Relaxed surfaces of FeMgTa4O12 (Cmmm)

Miller indices refer to the conventional cell with roughly a = 6.7 Å, b = 6.7 Å, c = 9.2 Å. A slab's termination, or an adsorbate's site, needn't be the most stable one. Unless it was free, the lattice is the bulk crystal's, which may come from another functional.

A (100) slab with O added as an adsorbate (6 Fe, 6 Mg, 73 O and 24 Ta atoms, net moment 0.1 μB), relaxed in r2SCAN with the first 36 atoms held:
109
Lattice="11.3832 0 0 -3.3836 10.8687 0 0 0 24.2807" pbc="T T F"
O 11.379 0 6.292
O 8.955 1.708 6.257
O 6.42 3.727 6.258
O 3.996 5.435 6.292
O 1.571 7.142 6.258
O -0.963 9.162 6.257
O 2.534 0.759 7.384
Ta 10.108 0.94 7.393
O 6.413 0.992 7.387
O -0.152 2.662 7.372
Mg 7.688 2.717 7.396
O 4.144 2.772 7.374
O 8.962 4.443 7.387
Ta 5.267 4.495 7.393
O 1.457 4.676 7.383
O 6.534 6.193 7.384
O -0.97 6.426 7.387
Ta 2.724 6.375 7.393
O 3.848 8.097 7.374
Mg 0.304 8.152 7.395
O 8.145 8.206 7.372
Ta -2.116 9.929 7.393
O 1.579 9.877 7.387
O 5.457 10.11 7.382
Fe 1.996 2.718 7.511
Fe 5.998 8.153 7.511
Ta 4.439 0.905 7.705
Ta -0.447 4.529 7.705
Ta 8.439 6.339 7.705
Ta 3.553 9.964 7.705
O 11.38 -0.001 8.882
O 9 1.719 8.923
O 6.375 3.716 8.924
O 3.995 5.433 8.882
O 1.617 7.153 8.924
O -1.008 9.149 8.923
O 4.427 0.913 9.543
O -0.442 4.518 9.55
O 8.437 6.345 9.548
O 3.55 9.961 9.547
O 1.977 2.728 9.583
O 5.987 8.157 9.601
Ta 3.109 1.893 10.802
O 8.463 8.745 10.848
Mg 5.666 0.015 10.897
Fe 11.377 0.008 10.881
O 2.152 0.188 10.873
O 6.916 1.685 10.869
Ta 8.927 1.833 10.889
O -0.471 2.094 10.87
O 4.458 3.311 10.852
Ta 6.443 3.606 10.89
O 8.441 3.75 10.873
O 1.854 5.256 10.88
Mg -1.691 5.43 10.94
Fe 3.982 5.427 10.88
O 6.162 5.624 10.869
O -0.459 7.125 10.87
Ta 1.522 7.231 10.891
Ta 7.188 7.271 10.88
O 3.524 7.571 10.859
Ta 4.798 9.036 10.888
Ta -0.915 9.069 10.89
O 1.063 9.191 10.873
O 5.819 10.686 10.868
Ta 0.662 3.697 11.094
O 4.419 0.942 12.194
O 1.997 2.721 12.171
O -0.464 4.517 12.25
O 8.428 6.375 12.187
O 5.994 8.155 12.16
O 3.548 9.947 12.205
O 8.994 1.735 12.826
O 6.347 3.69 12.832
O 4.004 5.442 12.833
O 1.646 7.215 12.829
O -1.044 9.107 12.832
O 7.979 10.845 12.828
Ta 4.432 0.939 14.028
Ta 8.488 6.329 14.045
Ta 3.535 9.944 14.063
Fe 1.981 2.724 14.191
Fe 5.987 8.162 14.249
O 2.539 0.686 14.348
O 0.017 2.575 14.308
O 1.492 4.706 14.317
O 6.399 1.001 14.355
Ta 10.135 0.994 14.355
Mg 7.664 2.726 14.382
O 4.012 2.805 14.354
Ta 5.287 4.549 14.373
O 8.87 4.47 14.371
O 6.546 6.143 14.368
Ta 2.661 6.302 14.355
O -1.011 6.478 14.392
O 3.95 8.091 14.363
Mg 0.295 8.159 14.388
O 8.008 8.229 14.366
Ta -2.141 9.911 14.372
O 1.557 9.892 14.356
O 5.407 10.216 14.373
Ta -0.49 4.506 14.752
O 7.965 10.845 15.446
O 9.034 1.83 15.485
O 6.325 3.644 15.506
O 4.003 5.464 15.451
O 1.619 7.206 15.489
O -1.028 9.111 15.509
O -0.456 4.486 16.459

A (100) slab with O2H added as an adsorbate (6 Fe, 1 H, 6 Mg, 74 O and 24 Ta atoms, net moment 0.2 μB), relaxed in r2SCAN with the first 36 atoms held:
111
Lattice="11.3832 0 0 -3.3836 10.8687 0 0 0 24.2807" pbc="T T F"
O 11.379 0 6.292
O 8.955 1.708 6.257
O 6.42 3.727 6.258
O 3.996 5.435 6.292
O 1.571 7.142 6.258
O -0.963 9.162 6.257
O 2.534 0.759 7.384
Ta 10.108 0.94 7.393
O 6.413 0.992 7.387
O -0.152 2.662 7.372
Mg 7.688 2.717 7.396
O 4.144 2.772 7.374
O 8.962 4.443 7.387
Ta 5.267 4.495 7.393
O 1.457 4.676 7.383
O 6.534 6.193 7.384
O -0.97 6.426 7.387
Ta 2.724 6.375 7.393
O 3.848 8.097 7.374
Mg 0.304 8.152 7.395
O 8.145 8.206 7.372
Ta -2.116 9.929 7.393
O 1.579 9.877 7.387
O 5.457 10.11 7.382
Fe 1.996 2.718 7.511
Fe 5.998 8.153 7.511
Ta 4.439 0.905 7.705
Ta -0.447 4.529 7.705
Ta 8.439 6.339 7.705
Ta 3.553 9.964 7.705
O 11.38 -0.001 8.882
O 9 1.719 8.923
O 6.375 3.716 8.924
O 3.995 5.433 8.882
O 1.617 7.153 8.924
O -1.008 9.149 8.923
O 4.454 0.915 9.549
O -0.449 4.523 9.546
O 3.565 9.975 9.542
O 2.025 2.72 9.597
O 8.439 6.361 9.565
O 6.061 8.151 9.603
O 2.192 0.193 10.849
O -0.462 2.102 10.831
O 3.537 7.574 10.813
Ta 4.873 8.976 10.788
Fe 8.001 10.856 10.82
O 6.944 1.682 10.91
Ta 3.201 1.838 10.897
Ta 8.929 1.799 10.882
O 4.492 3.284 10.885
Ta 0.808 3.58 10.869
Ta 6.473 3.642 10.896
O 8.461 3.745 10.88
O 1.791 5.247 10.9
Fe 4.013 5.439 10.886
O 6.192 5.619 10.894
O -0.443 7.124 10.901
Ta 1.56 7.255 10.881
O 8.487 8.761 10.891
Ta -0.917 9.055 10.867
O 1.082 9.187 10.851
O 5.816 10.692 10.913
Mg 2.325 10.863 10.908
Mg -1.696 5.453 10.966
Ta 7.322 7.197 11.111
O 4.418 0.916 12.242
O 1.991 2.701 12.162
O -0.487 4.385 12.17
O 5.948 8.124 12.158
O 3.559 9.916 12.202
O 8.468 6.425 12.363
O 1.723 7.23 12.821
O -0.95 9.206 12.815
O 9.084 1.811 12.872
O 6.371 3.705 12.852
O 4.009 5.455 12.873
O -3.311 10.859 12.869
Ta -0.522 4.481 14.02
O -0.72 6.4 14.024
Ta 3.523 9.929 14.033
Ta 4.455 0.955 14.101
O 7.809 8.411 14.068
Fe 5.904 8.107 14.194
Mg 0.337 8.163 14.21
Ta -2.228 9.967 14.226
Fe 2.008 2.73 14.29
O 6.402 0.996 14.381
Ta 10.058 0.986 14.426
O 0.007 2.606 14.395
O 3.974 2.753 14.406
Mg 7.672 2.803 14.396
O 1.417 4.743 14.378
Ta 5.418 4.726 14.357
O 6.624 6.229 14.366
Ta 2.666 6.307 14.386
O 3.939 8.092 14.414
O 1.586 9.857 14.397
O 5.405 10.258 14.387
O 9.023 4.599 14.476
O 2.629 0.455 14.555
Ta 8.755 6.73 14.564
O -1.501 8.429 15.219
O 0.007 0.009 15.454
O 6.317 3.679 15.498
O 4.017 5.478 15.46
O 1.584 7.235 15.478
O 9.006 1.866 15.553
O 8.164 6.554 16.405
O -1.801 6.31 16.615
H -1.457 7.214 16.79

A (100) slab with O2H added as an adsorbate (6 Fe, 1 H, 6 Mg, 74 O and 24 Ta atoms), relaxed in r2SCAN with the first 36 atoms held:
111
Lattice="11.3832 0 0 -3.3836 10.8687 0 0 0 24.2807" pbc="T T F"
O 11.379 0 6.292
O 8.955 1.708 6.257
O 6.42 3.727 6.258
O 3.996 5.435 6.292
O 1.571 7.142 6.258
O -0.963 9.162 6.257
O 2.534 0.759 7.384
Ta 10.108 0.94 7.393
O 6.413 0.992 7.387
O -0.152 2.662 7.372
Mg 7.688 2.717 7.396
O 4.144 2.772 7.374
O 8.962 4.443 7.387
Ta 5.267 4.495 7.393
O 1.457 4.676 7.383
O 6.534 6.193 7.384
O -0.97 6.426 7.387
Ta 2.724 6.375 7.393
O 3.848 8.097 7.374
Mg 0.304 8.152 7.395
O 8.145 8.206 7.372
Ta -2.116 9.929 7.393
O 1.579 9.877 7.387
O 5.457 10.11 7.382
Fe 1.996 2.718 7.511
Fe 5.998 8.153 7.511
Ta 4.439 0.905 7.705
Ta -0.447 4.529 7.705
Ta 8.439 6.339 7.705
Ta 3.553 9.964 7.705
O 11.38 -0.001 8.882
O 9 1.719 8.923
O 6.375 3.716 8.924
O 3.995 5.433 8.882
O 1.617 7.153 8.924
O -1.008 9.149 8.923
O 4.447 0.909 9.547
O -0.449 4.527 9.547
O 3.564 9.957 9.543
O 2.007 2.716 9.596
O 8.434 6.352 9.559
O 6.047 8.128 9.608
O 3.53 7.571 10.845
Ta 4.871 8.977 10.807
O 2.19 0.187 10.865
O 6.932 1.678 10.881
Ta 3.194 1.838 10.884
Ta 8.916 1.796 10.887
O -0.477 2.138 10.852
O 4.477 3.286 10.863
Ta 0.807 3.593 10.872
Ta 6.468 3.633 10.89
O 8.452 3.745 10.884
O 1.805 5.252 10.878
Fe 4 5.434 10.884
Mg 9.681 5.443 10.943
O 6.168 5.612 10.894
O -0.451 7.122 10.889
Ta 1.549 7.259 10.884
O 8.477 8.751 10.888
Ta -0.93 9.05 10.882
O 1.076 9.187 10.862
O 5.818 10.68 10.882
Fe -3.383 10.867 10.87
Mg 2.326 10.855 10.897
Ta 7.298 7.196 11.069
O 4.44 0.919 12.213
O 1.996 2.713 12.157
O -0.443 4.481 12.187
O 5.98 8.137 12.169
O 3.573 9.92 12.203
O 8.445 6.366 12.308
O 9.038 1.757 12.843
O 6.335 3.658 12.838
O 1.664 7.206 12.831
O -0.977 9.162 12.831
O 0.033 0.029 12.86
O 3.974 5.426 12.859
Ta -0.487 4.545 14.035
Ta 3.555 9.94 14.036
Ta 4.451 0.917 14.064
O -0.906 6.423 14.243
Fe 5.974 8.183 14.213
O 7.977 8.312 14.176
Fe 1.989 2.713 14.257
O 6.519 6.116 14.34
Mg 0.304 8.166 14.31
Ta -2.159 9.923 14.322
O 2.585 0.633 14.413
O 6.418 0.987 14.364
Ta 10.111 0.978 14.386
O -0.028 2.649 14.379
Mg 7.679 2.726 14.375
O 4.021 2.781 14.37
O 8.974 4.421 14.35
Ta 5.271 4.52 14.364
O 1.421 4.759 14.374
Ta 2.695 6.355 14.381
O 3.951 8.08 14.402
O 1.579 9.877 14.368
O 5.425 10.226 14.386
Ta 8.439 6.389 14.45
O 0.003 0.004 15.455
O 9.017 1.809 15.52
O 6.343 3.646 15.498
O 3.98 5.427 15.466
O 1.607 7.237 15.491
O -1.112 8.975 15.482
O 8.658 6.583 16.287
H -1.423 7.868 16.664
O -1.764 7.076 17.18

A (100) slab with O2H added as an adsorbate (6 Fe, 1 H, 6 Mg, 74 O and 24 Ta atoms), relaxed in r2SCAN with the first 36 atoms held:
111
Lattice="11.3832 0 0 -3.3836 10.8687 0 0 0 24.2807" pbc="T T F"
O 11.379 0 6.292
O 8.955 1.708 6.257
O 6.42 3.727 6.258
O 3.996 5.435 6.292
O 1.571 7.142 6.258
O -0.963 9.162 6.257
O 2.534 0.759 7.384
Ta 10.108 0.94 7.393
O 6.413 0.992 7.387
O -0.152 2.662 7.372
Mg 7.688 2.717 7.396
O 4.144 2.772 7.374
O 8.962 4.443 7.387
Ta 5.267 4.495 7.393
O 1.457 4.676 7.383
O 6.534 6.193 7.384
O -0.97 6.426 7.387
Ta 2.724 6.375 7.393
O 3.848 8.097 7.374
Mg 0.304 8.152 7.395
O 8.145 8.206 7.372
Ta -2.116 9.929 7.393
O 1.579 9.877 7.387
O 5.457 10.11 7.382
Fe 1.996 2.718 7.511
Fe 5.998 8.153 7.511
Ta 4.439 0.905 7.705
Ta -0.447 4.529 7.705
Ta 8.439 6.339 7.705
Ta 3.553 9.964 7.705
O 11.38 -0.001 8.882
O 9 1.719 8.923
O 6.375 3.716 8.924
O 3.995 5.433 8.882
O 1.617 7.153 8.924
O -1.008 9.149 8.923
O 4.449 0.912 9.546
O -0.448 4.529 9.549
O 3.563 9.96 9.545
O 2.002 2.727 9.596
O 8.44 6.345 9.557
O 6.036 8.139 9.612
O -0.471 2.117 10.841
O 3.534 7.576 10.838
Ta 4.859 8.995 10.832
O 2.186 0.192 10.853
O 6.927 1.685 10.887
Ta 3.177 1.849 10.862
Ta 8.918 1.808 10.887
O 4.479 3.289 10.869
Ta 0.778 3.604 10.908
Ta 6.461 3.635 10.887
O 8.451 3.751 10.888
O 1.811 5.258 10.889
Fe 3.993 5.434 10.884
O 6.152 5.617 10.875
O -0.447 7.122 10.899
Ta 1.552 7.252 10.88
O 8.479 8.741 10.88
Ta -0.923 9.055 10.877
O 1.076 9.188 10.863
O 5.815 10.685 10.876
Mg 2.319 10.862 10.897
Fe 7.999 10.863 10.879
Mg -1.693 5.444 10.983
Ta 7.262 7.215 11.01
O 4.434 0.925 12.211
O 2 2.709 12.159
O -0.425 4.435 12.212
O 5.986 8.145 12.18
O 3.573 9.926 12.21
O 8.384 6.363 12.288
O 9.038 1.745 12.834
O 6.339 3.695 12.842
O 1.71 7.243 12.832
O -1.001 9.194 12.817
O 0.016 0.01 12.862
O 3.973 5.45 12.883
O -0.908 6.473 13.884
Ta 3.568 9.969 14.047
Ta 4.46 0.937 14.056
Ta -0.467 4.572 14.111
Fe 2.004 2.721 14.239
Mg 0.326 8.184 14.23
O 8.981 4.423 14.256
Ta 8.527 6.407 14.321
Fe 5.97 8.146 14.251
O 7.992 8.284 14.345
O 2.59 0.672 14.417
O 6.431 1.005 14.354
Ta 10.137 0.976 14.376
O -0.02 2.652 14.357
Mg 7.706 2.74 14.362
O 4.046 2.799 14.374
Ta 5.307 4.537 14.384
O 1.468 4.741 14.354
O 6.585 6.118 14.413
Ta 2.715 6.362 14.376
O 3.927 8.099 14.449
Ta -2.111 9.943 14.363
O 1.59 9.895 14.371
O 5.435 10.22 14.386
O -1.022 9.01 15.44
O 0.022 0.026 15.47
O 9.03 1.81 15.503
O 6.36 3.637 15.51
O 4.006 5.461 15.475
O 1.491 7.124 15.48
O -0.86 5.479 16.217
O 9.292 6.236 16.155
H -0.185 6.191 16.34

A (100) slab with O2H added as an adsorbate (6 Fe, 1 H, 6 Mg, 74 O and 24 Ta atoms, net moment 0.1 μB), relaxed in r2SCAN with the first 36 atoms held:
111
Lattice="11.3832 0 0 -3.3836 10.8687 0 0 0 24.2807" pbc="T T F"
O 11.379 0 6.292
O 8.955 1.708 6.257
O 6.42 3.727 6.258
O 3.996 5.435 6.292
O 1.571 7.142 6.258
O -0.963 9.162 6.257
O 2.534 0.759 7.384
Ta 10.108 0.94 7.393
O 6.413 0.992 7.387
O -0.152 2.662 7.372
Mg 7.688 2.717 7.396
O 4.144 2.772 7.374
O 8.962 4.443 7.387
Ta 5.267 4.495 7.393
O 1.457 4.676 7.383
O 6.534 6.193 7.384
O -0.97 6.426 7.387
Ta 2.724 6.375 7.393
O 3.848 8.097 7.374
Mg 0.304 8.152 7.395
O 8.145 8.206 7.372
Ta -2.116 9.929 7.393
O 1.579 9.877 7.387
O 5.457 10.11 7.382
Fe 1.996 2.718 7.511
Fe 5.998 8.153 7.511
Ta 4.439 0.905 7.705
Ta -0.447 4.529 7.705
Ta 8.439 6.339 7.705
Ta 3.553 9.964 7.705
O 11.38 -0.001 8.882
O 9 1.719 8.923
O 6.375 3.716 8.924
O 3.995 5.433 8.882
O 1.617 7.153 8.924
O -1.008 9.149 8.923
O 4.445 0.908 9.546
O -0.452 4.522 9.546
O 3.567 9.956 9.544
O 2 2.713 9.599
O 8.43 6.348 9.56
O 6.032 8.129 9.601
Ta 4.88 8.968 10.802
Fe 7.998 10.86 10.813
O 2.197 0.184 10.878
O 6.94 1.673 10.881
Ta 3.198 1.845 10.887
Ta 8.93 1.786 10.886
O -0.477 2.136 10.867
O 4.474 3.291 10.852
Ta 0.808 3.603 10.881
Ta 6.477 3.624 10.893
O 8.456 3.738 10.892
O 1.804 5.255 10.872
Fe 3.996 5.434 10.878
O 6.148 5.607 10.896
O -0.454 7.127 10.887
Ta 1.543 7.272 10.884
O 3.531 7.569 10.854
O 8.479 8.741 10.892
Ta -0.948 9.052 10.876
O 1.071 9.19 10.865
O 5.819 10.682 10.89
Mg 2.329 10.854 10.901
Mg 9.68 5.445 10.956
Ta 7.313 7.158 11.111
O 4.449 0.934 12.212
O 1.996 2.715 12.161
O -0.444 4.484 12.188
O 6.003 8.161 12.178
O 3.579 9.925 12.207
O 8.429 6.35 12.328
O 6.321 3.643 12.829
O 3.937 5.421 12.847
O 1.652 7.208 12.828
O 9.039 1.754 12.871
O -0.973 9.154 12.853
O -3.327 10.85 12.856
Ta -0.486 4.596 14.038
Ta 3.556 9.944 14.038
Ta 4.452 0.94 14.065
O 6.442 6.178 14.218
O -0.884 6.442 14.23
Fe 5.978 8.179 14.21
Ta -2.237 9.986 14.204
Fe 1.981 2.724 14.267
Ta 5.286 4.601 14.337
Mg 0.315 8.18 14.282
O 8.038 8.311 14.284
O 2.574 0.606 14.379
O 6.416 0.996 14.371
Ta 10.066 1.036 14.438
O -0.048 2.653 14.387
O 4.001 2.777 14.379
Mg 7.646 2.754 14.384
O 8.98 4.437 14.411
O 1.418 4.756 14.387
Ta 2.684 6.362 14.386
O 3.941 8.084 14.406
O 1.589 9.882 14.358
O 5.437 10.227 14.415
Ta 8.434 6.368 14.665
O 0.01 0.03 15.439
O 6.329 3.698 15.479
O 3.958 5.433 15.461
O 1.588 7.243 15.491
O -1.026 9.06 15.528
O 8.97 1.827 15.576
H -1.367 8.492 16.233
O 7.726 6.365 16.439
O 9.164 6.63 16.423

A (100) slab with O2H added as an adsorbate (6 Fe, 1 H, 6 Mg, 74 O and 24 Ta atoms), relaxed in r2SCAN with the first 36 atoms held:
111
Lattice="11.3832 0 0 -3.3836 10.8687 0 0 0 24.2807" pbc="T T F"
O 11.379 0 6.292
O 8.955 1.708 6.257
O 6.42 3.727 6.258
O 3.996 5.435 6.292
O 1.571 7.142 6.258
O -0.963 9.162 6.257
O 2.534 0.759 7.384
Ta 10.108 0.94 7.393
O 6.413 0.992 7.387
O -0.152 2.662 7.372
Mg 7.688 2.717 7.396
O 4.144 2.772 7.374
O 8.962 4.443 7.387
Ta 5.267 4.495 7.393
O 1.457 4.676 7.383
O 6.534 6.193 7.384
O -0.97 6.426 7.387
Ta 2.724 6.375 7.393
O 3.848 8.097 7.374
Mg 0.304 8.152 7.395
O 8.145 8.206 7.372
Ta -2.116 9.929 7.393
O 1.579 9.877 7.387
O 5.457 10.11 7.382
Fe 1.996 2.718 7.511
Fe 5.998 8.153 7.511
Ta 4.439 0.905 7.705
Ta -0.447 4.529 7.705
Ta 8.439 6.339 7.705
Ta 3.553 9.964 7.705
O 11.38 -0.001 8.882
O 9 1.719 8.923
O 6.375 3.716 8.924
O 3.995 5.433 8.882
O 1.617 7.153 8.924
O -1.008 9.149 8.923
O 4.446 0.908 9.547
O -0.449 4.527 9.547
O 3.564 9.956 9.543
O 2.006 2.714 9.596
O 8.433 6.352 9.559
O 6.047 8.127 9.608
O 3.53 7.57 10.846
Ta 4.871 8.976 10.806
O 2.19 0.187 10.866
O 6.932 1.677 10.879
Ta 3.195 1.838 10.884
Ta 8.916 1.795 10.887
O -0.477 2.138 10.853
O 4.477 3.285 10.86
Ta 0.807 3.592 10.872
Ta 6.469 3.632 10.89
O 8.452 3.745 10.885
O 1.805 5.252 10.876
Fe 4 5.433 10.883
Mg 9.681 5.443 10.943
O 6.168 5.612 10.897
O -0.451 7.121 10.888
Ta 1.547 7.258 10.884
O 8.477 8.75 10.888
Ta -0.929 9.051 10.882
O 1.076 9.187 10.863
O 5.818 10.679 10.881
Fe -3.383 10.867 10.87
Mg 2.327 10.855 10.897
Ta 7.299 7.196 11.07
O 4.441 0.92 12.212
O 1.997 2.713 12.157
O -0.443 4.482 12.187
O 5.981 8.138 12.169
O 3.574 9.92 12.204
O 8.445 6.367 12.311
O 9.035 1.755 12.843
O 6.332 3.651 12.837
O 1.662 7.204 12.831
O -0.978 9.161 12.83
O 0.03 0.028 12.859
O 3.971 5.422 12.857
Ta -0.487 4.546 14.034
Ta 3.555 9.938 14.037
Ta 4.451 0.917 14.064
O -0.906 6.423 14.247
Fe 5.975 8.184 14.213
O 7.98 8.31 14.177
Fe 1.988 2.709 14.256
O 8.973 4.42 14.35
O 6.514 6.115 14.326
Mg 0.303 8.165 14.316
Ta -2.16 9.921 14.32
O 2.585 0.634 14.407
O 6.418 0.985 14.368
Ta 10.111 0.977 14.386
O -0.029 2.649 14.377
Mg 7.678 2.724 14.376
O 4.021 2.779 14.373
Ta 5.27 4.519 14.362
O 1.422 4.757 14.374
Ta 2.694 6.353 14.38
O 3.951 8.077 14.401
O 1.579 9.876 14.365
O 5.424 10.225 14.393
Ta 8.434 6.384 14.452
O 0.004 0.004 15.454
O 9.018 1.81 15.521
O 6.345 3.65 15.497
O 3.979 5.426 15.464
O 1.607 7.233 15.493
O -1.108 8.982 15.484
O 8.637 6.589 16.285
H -1.487 7.907 16.687
O -1.869 7.148 17.22

A (100) slab (6 Fe, 6 Mg, 72 O and 24 Ta atoms), relaxed in r2SCAN with the first 36 atoms held:
108
Lattice="11.3832 0 0 -3.3836 10.8687 0 0 0 24.2807" pbc="T T F"
O 11.379 0 6.292
O 8.955 1.708 6.257
O 6.42 3.727 6.258
O 3.996 5.435 6.292
O 1.571 7.142 6.258
O -0.963 9.162 6.257
O 2.534 0.759 7.384
Ta 10.108 0.94 7.393
O 6.413 0.992 7.387
O -0.152 2.662 7.372
Mg 7.688 2.717 7.396
O 4.144 2.772 7.374
O 8.962 4.443 7.387
Ta 5.267 4.495 7.393
O 1.457 4.676 7.383
O 6.534 6.193 7.384
O -0.97 6.426 7.387
Ta 2.724 6.375 7.393
O 3.848 8.097 7.374
Mg 0.304 8.152 7.395
O 8.145 8.206 7.372
Ta -2.116 9.929 7.393
O 1.579 9.877 7.387
O 5.457 10.11 7.382
Fe 1.996 2.718 7.511
Fe 5.998 8.153 7.511
Ta 4.439 0.905 7.705
Ta -0.447 4.529 7.705
Ta 8.439 6.339 7.705
Ta 3.553 9.964 7.705
O 11.38 -0.001 8.882
O 9 1.719 8.923
O 6.375 3.716 8.924
O 3.995 5.433 8.882
O 1.617 7.153 8.924
O -1.008 9.149 8.923
O 4.436 0.912 9.547
O -0.443 4.524 9.548
O 8.436 6.346 9.548
O 3.557 9.959 9.547
O 1.997 2.718 9.606
O 5.997 8.153 9.606
Mg 5.688 0.001 10.888
Fe 11.379 0.001 10.889
O 2.218 0.181 10.898
O 6.926 1.682 10.89
Ta 3.185 1.843 10.89
Ta 8.924 1.808 10.889
O -0.492 2.174 10.877
O 4.486 3.259 10.88
Ta 0.808 3.592 10.889
Ta 6.453 3.627 10.889
O 8.45 3.752 10.887
O 1.773 5.254 10.902
Fe 3.995 5.435 10.889
Mg 9.688 5.435 10.889
O 6.217 5.615 10.898
O -0.457 7.117 10.891
Ta 1.54 7.243 10.89
Ta 7.184 7.277 10.889
O 3.508 7.61 10.877
O 8.485 8.694 10.881
Ta 4.808 9.026 10.89
Ta -0.931 9.062 10.889
O 1.067 9.187 10.887
O 5.774 10.689 10.902
O 4.445 0.922 12.231
O 1.995 2.717 12.173
O -0.456 4.507 12.231
O 8.444 6.355 12.231
O 5.995 8.152 12.173
O 3.545 9.943 12.231
O -0.002 0.002 12.897
O 9.032 1.764 12.856
O 6.349 3.677 12.855
O 3.997 5.436 12.897
O 1.648 7.196 12.855
O -1.036 9.113 12.854
Ta 4.453 0.923 14.073
Ta -0.461 4.512 14.073
Ta 8.453 6.359 14.074
Ta 3.54 9.945 14.073
Fe 1.997 2.717 14.266
Fe 5.996 8.152 14.266
O 2.584 0.652 14.412
Ta 10.105 0.936 14.386
O 6.419 0.988 14.39
O -0.034 2.65 14.396
Mg 7.687 2.716 14.384
O 4.028 2.786 14.39
O 8.958 4.449 14.399
Ta 5.272 4.501 14.385
O 1.41 4.783 14.405
O 6.582 6.087 14.41
O -0.963 6.424 14.387
Ta 2.72 6.368 14.386
O 3.965 8.083 14.397
Mg 0.304 8.152 14.384
O 8.028 8.222 14.389
Ta -2.112 9.936 14.386
O 1.575 9.881 14.393
O 5.41 10.219 14.405
O 9.029 1.808 15.522
O 6.346 3.626 15.521
O 3.996 5.434 15.487
O 1.644 7.241 15.521
O -1.037 9.061 15.521
O 7.994 10.867 15.487
